Relaxed structures from a DFT study of interstitial He at the extrinsic stacking fault on (111) in Si (Fd-3m)

They can include metastable forms, forms that only their symmetry keeps from distorting, and reference structures, such as a clean host or a free molecule. Many lattices were held, and may come from another functional. Learned potentials proposed many of the starting structures, and made any amorphous part.

A periodic cell with the fault and a point defect at one site (1 He and 240 Si atoms), relaxed in r2SCAN:
241
Lattice="11.54 -6.6626 0 0 13.3252 0 0 0 31.4439" pbc="T T T"
Si 5.77 -3.331 2.339
Si 9.616 -3.331 2.339
Si 0 0.001 2.338
Si 3.846 0 2.339
Si 7.693 0.001 2.338
Si 1.923 3.332 2.339
Si 5.77 3.332 2.339
Si 9.617 3.332 2.339
Si 0 6.663 2.339
Si 3.846 6.663 2.338
Si 7.693 6.663 2.339
Si 1.923 9.994 2.339
Si 7.693 -4.441 3.123
Si 1.923 -1.11 3.123
Si 5.77 -1.11 3.123
Si 9.616 -1.11 3.123
Si 0 2.221 3.123
Si 3.847 2.221 3.123
Si 7.693 2.221 3.123
Si 1.923 5.553 3.123
Si 5.77 5.553 3.123
Si 9.617 5.553 3.123
Si 0 8.884 3.123
Si 3.847 8.883 3.123
Si 7.693 -4.442 5.478
Si 1.923 -1.111 5.478
Si 5.77 -1.111 5.478
Si 9.616 -1.11 5.477
Si 0 2.221 5.478
Si 3.847 2.221 5.478
Si 7.694 2.221 5.478
Si 1.923 5.552 5.478
Si 5.77 5.552 5.478
Si 9.618 5.553 5.477
Si 0 8.883 5.478
Si 3.847 8.882 5.477
Si 9.617 -5.552 6.263
Si 3.847 -2.222 6.261
Si 7.693 -2.221 6.263
Si 1.923 1.11 6.262
Si 5.77 1.11 6.262
Si 9.617 1.111 6.263
Si -0.001 4.442 6.261
Si 3.847 4.442 6.262
Si 7.695 4.443 6.261
Si 1.923 7.773 6.263
Si 5.77 7.773 6.263
Si 0 11.104 6.263
Si 9.617 -5.552 8.617
Si 7.693 -2.221 8.618
Si 11.538 -2.22 8.615
Si 1.923 1.11 8.617
Si 5.771 1.11 8.617
Si 9.617 1.111 8.618
Si 3.847 4.442 8.617
Si 7.696 4.443 8.615
Si 1.923 7.772 8.618
Si 5.771 7.772 8.617
Si 0.001 11.104 8.618
Si 3.847 11.102 8.615
Si 5.77 -3.332 9.402
Si 9.616 -3.331 9.402
Si 0 0 9.401
Si 3.847 -0.003 9.397
Si 7.694 0 9.402
Si 1.921 3.333 9.397
Si 5.773 3.333 9.397
Si 9.618 3.332 9.402
Si 0 6.663 9.402
Si 3.847 6.663 9.401
Si 7.694 6.663 9.402
Si 1.924 9.993 9.402
Si 3.847 -0.006 11.749
Si 1.918 3.334 11.749
Si 5.775 3.334 11.748
Si 5.77 -3.332 11.755
Si 9.616 -3.331 11.755
Si -0.001 -0.001 11.755
Si 7.694 -0.001 11.755
Si 9.617 3.331 11.755
Si -0.001 6.663 11.755
Si 3.847 6.663 11.755
Si 7.694 6.662 11.755
Si 1.923 9.993 11.755
Si 7.694 -4.442 12.545
Si 11.539 -4.442 12.542
Si 5.771 -1.112 12.543
Si 9.617 -1.111 12.545
Si 3.847 2.221 12.514
Si 7.695 2.22 12.543
Si 1.923 5.554 12.542
Si 5.77 5.553 12.543
Si 9.617 5.552 12.545
Si 0 8.883 12.545
Si 3.847 8.883 12.545
Si 1.922 12.214 12.543
Si 7.693 -4.442 14.919
Si 11.536 -4.44 14.916
Si 5.771 -1.115 14.917
Si 9.614 -1.109 14.92
Si 3.847 2.221 14.871
Si 7.698 2.223 14.917
Si 1.92 5.555 14.916
Si 5.774 5.555 14.917
Si 9.619 5.553 14.92
Si 0 8.883 14.919
Si 3.847 8.881 14.92
Si 1.923 12.21 14.917
Si 9.614 -3.33 15.707
Si 0.002 0.001 15.707
Si 3.847 -0.011 15.7
Si 7.691 0.001 15.708
Si 11.537 0.001 15.707
Si 1.914 3.337 15.7
Si 5.779 3.336 15.7
Si 9.619 3.333 15.707
Si 3.847 6.66 15.708
Si 7.696 6.664 15.707
Si 1.924 9.991 15.707
Si 5.77 9.991 15.707
He 3.848 2.22 17.275
Si 9.609 -3.331 18.059
Si 3.847 -0.045 18.075
Si 7.697 -0.002 18.061
Si 11.536 0.007 18.059
Si 9.625 3.332 18.059
Si 1.884 3.354 18.074
Si 5.809 3.354 18.074
Si 3.847 6.666 18.061
Si 7.698 6.669 18.059
Si 11.538 6.661 18.061
Si 1.92 9.987 18.059
Si 5.774 9.987 18.059
Si 9.618 -5.549 18.849
Si 7.69 -2.222 18.849
Si 9.616 1.114 18.849
Si 1.921 7.77 18.849
Si 5.773 7.77 18.849
Si 0.004 11.104 18.849
Si 11.514 -2.206 18.858
Si 1.916 1.106 18.854
Si 5.779 1.106 18.854
Si 3.847 4.451 18.854
Si 7.719 4.457 18.858
Si 3.847 11.075 18.858
Si 9.617 -5.551 21.223
Si 7.693 -2.221 21.224
Si 11.536 -2.218 21.23
Si 1.92 1.109 21.225
Si 5.774 1.109 21.225
Si 9.617 1.112 21.224
Si 3.847 4.446 21.225
Si 7.698 4.445 21.23
Si 1.923 7.772 21.224
Si 5.771 7.773 21.224
Si 0.001 11.105 21.224
Si 3.847 11.1 21.23
Si 5.772 -3.333 22.015
Si 9.615 -3.331 22.015
Si -0.001 0 22.014
Si 3.847 0 22.01
Si 7.695 -0.001 22.014
Si 1.923 3.332 22.01
Si 5.771 3.332 22.01
Si 9.62 3.331 22.014
Si 0 6.665 22.015
Si 3.847 6.664 22.014
Si 7.695 6.665 22.015
Si 1.922 9.992 22.015
Si 11.539 -6.663 24.367
Si 5.77 -3.331 24.367
Si 9.615 -3.331 24.367
Si 3.847 0 24.363
Si 7.694 0 24.367
Si 1.923 3.332 24.363
Si 5.77 3.332 24.363
Si 9.617 3.331 24.367
Si 0 6.664 24.367
Si 3.846 6.664 24.367
Si 7.693 6.664 24.367
Si 1.922 9.994 24.367
Si 1.923 -1.11 25.149
Si 5.77 -1.11 25.149
Si 0 2.221 25.149
Si 3.847 2.222 25.147
Si 7.693 2.221 25.149
Si 1.923 5.553 25.149
Si 5.77 5.553 25.149
Si 7.693 -4.441 25.152
Si 9.617 -1.11 25.151
Si 9.616 5.553 25.151
Si 0 8.884 25.152
Si 3.847 8.885 25.151
Si 7.693 -4.441 27.506
Si 1.923 -1.11 27.504
Si 5.769 -1.109 27.504
Si 9.616 -1.11 27.505
Si 0 2.222 27.504
Si 3.846 2.222 27.502
Si 7.693 2.222 27.504
Si 1.923 5.553 27.504
Si 5.769 5.553 27.504
Si 9.616 5.553 27.505
Si -0.001 8.884 27.506
Si 3.846 8.885 27.505
Si 9.617 -5.551 28.289
Si 3.846 -2.22 28.289
Si 7.693 -2.22 28.289
Si 1.923 1.112 28.288
Si 5.769 1.112 28.288
Si 9.616 1.111 28.289
Si 0 4.443 28.289
Si 3.846 4.442 28.288
Si 7.693 4.443 28.289
Si 1.923 7.774 28.289
Si 5.769 7.774 28.289
Si 0 11.106 28.289
Si 9.616 -5.551 30.644
Si 3.846 -2.22 30.644
Si 7.693 -2.22 30.644
Si 1.923 1.111 30.643
Si 5.769 1.111 30.643
Si 9.616 1.111 30.644
Si 0 4.442 30.643
Si 3.846 4.442 30.643
Si 7.693 4.442 30.644
Si 1.923 7.774 30.644
Si 5.769 7.774 30.644
Si 0 11.105 30.644
Si 5.77 -3.33 31.428
Si 9.616 -3.33 31.428
Si 0 0.001 31.428
Si 3.846 0.001 31.428
Si 7.693 0.001 31.428
Si 1.923 3.332 31.428
Si 5.769 3.332 31.428
Si 9.616 3.332 31.428
Si 0 6.663 31.428
Si 3.846 6.663 31.428
Si 7.693 6.663 31.428
Si 1.923 9.995 31.428

A periodic cell with the fault and a point defect at one site (1 He and 240 Si atoms), relaxed in r2SCAN:
241
Lattice="11.54 -6.6626 0 0 13.3252 0 0 0 31.4439" pbc="T T T"
Si 5.771 -3.33 2.339
Si 9.618 -3.331 2.338
Si 0.001 0.001 2.339
Si 3.847 0.001 2.339
Si 7.694 0.001 2.339
Si 1.924 3.332 2.338
Si 5.77 3.332 2.339
Si 9.617 3.332 2.339
Si 0.001 6.664 2.338
Si 3.847 6.664 2.338
Si 7.694 6.664 2.339
Si 1.924 9.995 2.339
Si 7.695 -4.441 3.123
Si 1.924 -1.109 3.124
Si 5.771 -1.109 3.123
Si 9.618 -1.11 3.123
Si 0.001 2.222 3.124
Si 3.847 2.222 3.124
Si 7.694 2.222 3.123
Si 1.924 5.553 3.122
Si 5.771 5.553 3.123
Si 9.618 5.553 3.123
Si 0.001 8.885 3.123
Si 3.847 8.885 3.123
Si 7.695 -4.44 5.478
Si 1.924 -1.108 5.479
Si 5.77 -1.109 5.478
Si 9.618 -1.109 5.477
Si 0.001 2.222 5.479
Si 3.847 2.222 5.479
Si 7.694 2.223 5.477
Si 1.924 5.554 5.477
Si 5.771 5.554 5.478
Si 9.618 5.554 5.478
Si 0.001 8.886 5.477
Si 3.847 8.886 5.477
Si 9.618 -5.55 6.263
Si 3.848 -2.219 6.263
Si 7.694 -2.219 6.262
Si 1.924 1.112 6.265
Si 5.771 1.112 6.263
Si 9.618 1.112 6.26
Si 0.001 4.444 6.262
Si 3.847 4.444 6.263
Si 7.695 4.444 6.262
Si 1.924 7.774 6.261
Si 5.771 7.775 6.26
Si 0.001 11.106 6.263
Si 9.617 -5.551 8.618
Si 3.847 -2.219 8.618
Si 7.693 -2.219 8.616
Si 1.924 1.113 8.62
Si 5.771 1.112 8.618
Si 9.617 1.112 8.614
Si 0.001 4.443 8.618
Si 3.848 4.443 8.618
Si 7.695 4.444 8.616
Si 1.924 7.775 8.616
Si 5.771 7.775 8.614
Si 0.001 11.106 8.618
Si 5.771 -3.331 9.4
Si 9.616 -3.329 9.4
Si 0.001 0.002 9.404
Si 3.848 0.002 9.404
Si 7.695 0.002 9.4
Si 1.924 3.334 9.404
Si 5.772 3.334 9.4
Si 9.618 3.332 9.4
Si 0 6.665 9.399
Si 3.848 6.665 9.399
Si 7.693 6.665 9.4
Si 1.924 9.995 9.401
Si 5.771 -3.333 11.752
Si 9.616 -3.33 11.752
Si 0 0 11.757
Si 3.848 0.001 11.757
Si 7.696 0.001 11.753
Si 11.539 0.003 11.752
Si 1.924 3.333 11.758
Si 5.772 3.333 11.753
Si 9.616 3.33 11.752
Si 3.849 6.666 11.752
Si 7.691 6.664 11.752
Si 1.924 9.993 11.753
Si 7.694 -4.442 12.543
Si 11.537 -4.439 12.542
Si 5.775 -1.112 12.537
Si 9.618 -1.11 12.543
Si 3.851 2.224 12.542
Si 7.694 2.221 12.544
Si 1.924 5.559 12.536
Si 5.77 5.553 12.543
Si 9.613 5.551 12.537
Si 0 8.885 12.543
Si 3.848 8.885 12.543
Si 1.925 12.212 12.542
Si 11.533 -4.436 14.913
Si 5.797 -1.125 14.909
Si 9.622 -1.109 14.918
Si 3.856 2.226 14.913
Si 7.693 2.218 14.918
Si 11.538 2.224 14.918
Si 9.592 5.538 14.908
Si 1.924 5.582 14.908
Si 5.767 5.553 14.918
Si 3.85 8.886 14.918
Si 7.695 8.88 14.918
Si 1.924 12.206 14.913
Si 9.614 -3.33 15.705
Si 3.887 -0.022 15.692
Si 7.702 -0.001 15.708
Si 11.537 0.007 15.707
Si 5.773 3.333 15.706
Si 9.613 3.325 15.708
Si 1.924 3.378 15.692
Si 11.501 6.641 15.692
Si 3.851 6.67 15.708
Si 7.687 6.662 15.707
Si 1.924 9.991 15.705
Si 5.775 9.988 15.708
He 1.923 1.109 16.492
Si 5.773 -3.334 18.06
Si 9.62 -3.333 18.059
Si 3.857 -0.005 18.066
Si 7.697 -0.003 18.06
Si 1.924 3.342 18.067
Si 5.769 3.33 18.059
Si 9.615 3.329 18.06
Si 0.001 6.665 18.059
Si 3.847 6.665 18.06
Si 7.692 6.66 18.06
Si 11.532 6.658 18.066
Si 1.924 9.997 18.059
Si 3.851 -2.224 18.849
Si 7.696 -2.224 18.847
Si 5.776 1.108 18.849
Si 9.618 1.109 18.847
Si 7.692 4.44 18.847
Si 11.537 4.44 18.849
Si 1.924 7.776 18.847
Si 5.771 7.772 18.847
Si 9.613 7.77 18.85
Si 1.924 1.112 18.895
Si 0 4.446 18.85
Si 3.848 4.446 18.85
Si 9.616 -5.552 21.224
Si 7.693 -2.222 21.221
Si 5.772 1.11 21.223
Si 9.617 1.109 21.222
Si -0.001 4.441 21.224
Si 3.85 4.442 21.224
Si 7.694 4.441 21.222
Si 1.924 7.772 21.221
Si 5.771 7.772 21.222
Si 0 11.102 21.223
Si 3.847 11.102 21.223
Si 1.924 1.11 21.252
Si 5.771 -3.333 22.011
Si 9.616 -3.331 22.012
Si 3.853 -0.004 22.018
Si 7.695 -0.002 22.011
Si 1.925 3.337 22.017
Si 5.772 3.33 22.012
Si 9.617 3.33 22.011
Si 0.001 6.662 22.011
Si 3.847 6.663 22.011
Si 7.694 6.662 22.011
Si 11.536 6.659 22.018
Si 1.924 9.992 22.011
Si 5.771 -3.333 24.364
Si 9.617 -3.332 24.365
Si 3.85 -0.003 24.369
Si 7.695 -0.002 24.364
Si 1.924 3.333 24.369
Si 5.772 3.33 24.365
Si 9.617 3.33 24.365
Si 0.001 6.662 24.365
Si 3.848 6.662 24.365
Si 7.693 6.661 24.365
Si 11.538 6.66 24.369
Si 1.924 9.993 24.364
Si 7.694 -4.443 25.149
Si 1.924 -1.112 25.149
Si 9.618 -1.112 25.149
Si 0 2.22 25.149
Si 3.848 2.22 25.149
Si 7.695 2.219 25.149
Si 5.77 5.551 25.149
Si 0.001 8.882 25.149
Si 3.847 8.883 25.149
Si 5.773 -1.113 25.151
Si 1.924 5.553 25.151
Si 9.615 5.55 25.151
Si 7.694 -4.443 27.504
Si 1.924 -1.112 27.504
Si 5.772 -1.112 27.505
Si 9.617 -1.111 27.504
Si 0 2.22 27.504
Si 3.848 2.22 27.504
Si 7.694 2.22 27.504
Si 1.924 5.553 27.505
Si 5.771 5.551 27.504
Si 9.616 5.551 27.505
Si 0 8.883 27.504
Si 3.847 8.883 27.504
Si 9.617 -5.553 28.288
Si 3.847 -2.222 28.289
Si 7.695 -2.222 28.289
Si 1.924 1.11 28.288
Si 5.771 1.109 28.289
Si 9.618 1.109 28.288
Si 0.001 4.441 28.288
Si 3.847 4.441 28.288
Si 7.693 4.44 28.289
Si 1.924 7.773 28.289
Si 5.77 7.772 28.288
Si 0 11.104 28.289
Si 9.617 -5.552 30.643
Si 3.847 -2.221 30.644
Si 7.694 -2.221 30.644
Si 1.924 1.11 30.643
Si 5.771 1.11 30.644
Si 9.617 1.111 30.643
Si 0.001 4.442 30.643
Si 3.847 4.442 30.643
Si 7.693 4.442 30.644
Si 1.924 7.774 30.643
Si 5.771 7.773 30.643
Si 0 11.104 30.643
Si 5.771 -3.331 31.428
Si 9.618 -3.332 31.428
Si 0.001 0 31.428
Si 3.847 0 31.428
Si 7.694 0 31.428
Si 1.924 3.331 31.427
Si 5.77 3.331 31.428
Si 9.617 3.331 31.428
Si 0.001 6.663 31.427
Si 3.847 6.663 31.427
Si 7.694 6.663 31.428
Si 1.924 9.994 31.428

A periodic cell with the fault and a point defect at one site (1 He and 240 Si atoms), relaxed in r2SCAN:
241
Lattice="11.54 -6.6626 0 0 13.3252 0 0 0 31.4439" pbc="T T T"
Si 5.77 -3.331 2.333
Si 9.616 -3.331 2.332
Si 0 0 2.332
Si 3.846 0.001 2.332
Si 7.693 0 2.332
Si 1.924 3.331 2.333
Si 5.769 3.331 2.333
Si 9.617 3.331 2.332
Si 0 6.663 2.333
Si 3.847 6.663 2.332
Si 7.693 6.663 2.332
Si 1.923 9.994 2.332
Si 7.693 -4.441 3.117
Si 1.923 -1.11 3.117
Si 5.77 -1.11 3.117
Si 9.617 -1.11 3.117
Si 0 2.221 3.117
Si 3.847 2.221 3.118
Si 7.693 2.221 3.117
Si 1.923 5.553 3.117
Si 5.77 5.553 3.117
Si 9.617 5.552 3.117
Si 0 8.884 3.117
Si 3.847 8.884 3.117
Si 7.693 -4.442 5.473
Si 1.923 -1.11 5.472
Si 5.77 -1.11 5.472
Si 9.617 -1.111 5.472
Si 0 2.221 5.472
Si 3.846 2.221 5.473
Si 7.693 2.221 5.472
Si 1.923 5.552 5.472
Si 5.77 5.552 5.472
Si 9.616 5.552 5.472
Si 0 8.884 5.472
Si 3.846 8.884 5.472
Si 9.617 -5.552 6.257
Si 3.846 -2.22 6.257
Si 7.693 -2.221 6.257
Si 1.923 1.111 6.257
Si 5.77 1.111 6.257
Si 9.616 1.11 6.257
Si 0 4.442 6.257
Si 3.847 4.442 6.257
Si 7.693 4.442 6.257
Si 1.923 7.773 6.257
Si 5.77 7.773 6.257
Si 0 11.105 6.257
Si 9.616 -5.552 8.612
Si 3.846 -2.22 8.612
Si 7.694 -2.22 8.612
Si 1.923 1.111 8.613
Si 5.77 1.11 8.612
Si 9.617 1.11 8.612
Si 0 4.442 8.612
Si 3.846 4.442 8.613
Si 7.693 4.442 8.612
Si 1.924 7.774 8.612
Si 5.769 7.773 8.612
Si -0.001 11.105 8.612
Si 5.77 -3.331 9.395
Si 9.617 -3.332 9.395
Si 0 0 9.397
Si 3.846 0 9.397
Si 7.693 0 9.397
Si 1.924 3.331 9.397
Si 5.77 3.331 9.397
Si 9.616 3.331 9.396
Si 0.001 6.663 9.395
Si 3.847 6.663 9.397
Si 7.693 6.663 9.396
Si 1.923 9.995 9.395
Si 5.77 -3.33 11.748
Si 9.616 -3.332 11.748
Si 9.616 3.331 11.749
Si 0 6.663 11.748
Si 7.692 6.663 11.748
Si 1.922 9.995 11.748
Si -0.001 0 11.75
Si 3.846 0.001 11.75
Si 7.693 0 11.75
Si 1.923 3.331 11.751
Si 5.769 3.331 11.75
Si 3.846 6.663 11.75
Si 7.693 -4.441 12.537
Si 1.923 -1.11 12.538
Si 5.769 -1.11 12.538
Si 9.618 -1.111 12.535
Si 0 2.221 12.538
Si 3.846 2.221 12.541
Si 7.693 2.221 12.538
Si 1.923 5.552 12.538
Si 5.769 5.552 12.538
Si 9.615 5.551 12.535
Si 0 8.884 12.537
Si 3.846 8.886 12.535
Si 7.693 -4.441 14.911
Si 1.923 -1.11 14.913
Si 5.769 -1.11 14.912
Si 9.62 -1.112 14.907
Si 0 2.221 14.912
Si 3.846 2.221 14.916
Si 7.692 2.221 14.913
Si 1.923 5.552 14.912
Si 5.769 5.552 14.912
Si 9.612 5.55 14.907
Si 0 8.883 14.911
Si 3.846 8.888 14.907
Si 5.77 -3.33 15.699
Si 9.616 -3.332 15.699
Si 3.846 0 15.705
Si 7.698 -0.003 15.691
Si 1.923 3.331 15.705
Si 5.769 3.331 15.705
Si 9.616 3.331 15.699
Si 0 6.663 15.699
Si 3.846 6.668 15.691
Si 7.692 6.663 15.699
Si 11.535 6.66 15.691
Si 1.922 9.995 15.699
Si 7.712 -0.01 18.039
Si 3.847 6.685 18.039
Si 11.521 6.652 18.039
Si 5.772 -3.328 18.051
Si 9.618 -3.334 18.051
Si 3.846 -0.001 18.058
Si 1.923 3.332 18.058
Si 5.769 3.332 18.058
Si 9.615 3.329 18.051
Si 0.003 6.663 18.051
Si 7.69 6.663 18.051
Si 1.921 9.997 18.051
Si 7.697 -2.224 18.839
Si 11.538 -2.22 18.839
Si 1.89 1.092 18.832
Si 5.803 1.091 18.832
Si 9.622 1.109 18.839
Si 7.694 4.442 18.839
Si 11.536 4.438 18.839
Si 3.846 4.481 18.833
Si 1.922 7.779 18.839
Si 5.771 7.779 18.839
Si 9.611 7.772 18.839
Si 3.846 11.103 18.839
He 3.85 2.218 20.028
Si 3.847 -2.222 21.213
Si 7.697 -2.224 21.213
Si 11.539 -2.22 21.213
Si 1.891 1.092 21.22
Si 5.804 1.091 21.22
Si 9.622 1.109 21.214
Si 7.695 4.442 21.213
Si 11.537 4.438 21.214
Si 3.847 4.48 21.221
Si 1.923 7.778 21.214
Si 5.772 7.778 21.214
Si 9.612 7.772 21.214
Si 5.772 -3.328 22.002
Si 9.618 -3.334 22.003
Si 3.847 0 21.996
Si 7.713 -0.011 22.015
Si 1.923 3.332 21.996
Si 5.771 3.331 21.996
Si 9.616 3.329 22.003
Si 0.004 6.663 22.003
Si 3.847 6.685 22.015
Si 7.691 6.663 22.002
Si 11.522 6.652 22.014
Si 1.923 9.997 22.003
Si 5.771 -3.33 24.356
Si 9.617 -3.332 24.356
Si 3.847 0 24.351
Si 7.699 -0.003 24.365
Si 1.923 3.331 24.351
Si 5.77 3.331 24.35
Si 9.617 3.33 24.357
Si 0.001 6.663 24.357
Si 3.847 6.668 24.365
Si 7.693 6.663 24.356
Si 11.535 6.66 24.365
Si 1.923 9.995 24.357
Si 7.693 -4.442 25.141
Si 1.924 -1.11 25.14
Si 5.77 -1.109 25.14
Si 9.621 -1.112 25.145
Si 0.001 2.221 25.14
Si 3.847 2.221 25.136
Si 7.693 2.222 25.14
Si 1.924 5.552 25.14
Si 5.771 5.551 25.14
Si 9.613 5.55 25.145
Si 0.001 8.884 25.141
Si 3.847 8.888 25.145
Si 7.693 -4.442 27.496
Si 1.924 -1.11 27.496
Si 5.77 -1.11 27.496
Si 9.619 -1.111 27.499
Si 0 2.221 27.496
Si 3.847 2.221 27.493
Si 7.693 2.221 27.496
Si 1.924 5.552 27.496
Si 5.77 5.552 27.496
Si 9.615 5.551 27.499
Si 0 8.884 27.496
Si 3.847 8.886 27.499
Si 9.617 -5.552 28.281
Si 3.847 -2.219 28.283
Si 7.694 -2.22 28.281
Si 1.924 1.111 28.28
Si 5.77 1.111 28.28
Si 9.617 1.111 28.281
Si 0.002 4.441 28.283
Si 3.847 4.441 28.28
Si 7.692 4.441 28.283
Si 1.924 7.773 28.281
Si 5.77 7.773 28.281
Si 0 11.105 28.281
Si 9.617 -5.552 30.636
Si 3.847 -2.22 30.638
Si 7.693 -2.221 30.636
Si 1.924 1.111 30.635
Si 5.77 1.111 30.636
Si 9.616 1.111 30.636
Si 0.001 4.442 30.638
Si 3.847 4.442 30.636
Si 7.692 4.441 30.638
Si 1.923 7.773 30.636
Si 5.77 7.773 30.636
Si 0 11.105 30.636
Si 5.77 -3.331 31.421
Si 9.617 -3.331 31.421
Si 0 0 31.421
Si 3.847 0.001 31.421
Si 7.693 0 31.42
Si 1.924 3.331 31.422
Si 5.77 3.331 31.422
Si 9.617 3.332 31.421
Si 0 6.663 31.421
Si 3.847 6.663 31.421
Si 7.693 6.663 31.421
Si 1.923 9.994 31.421
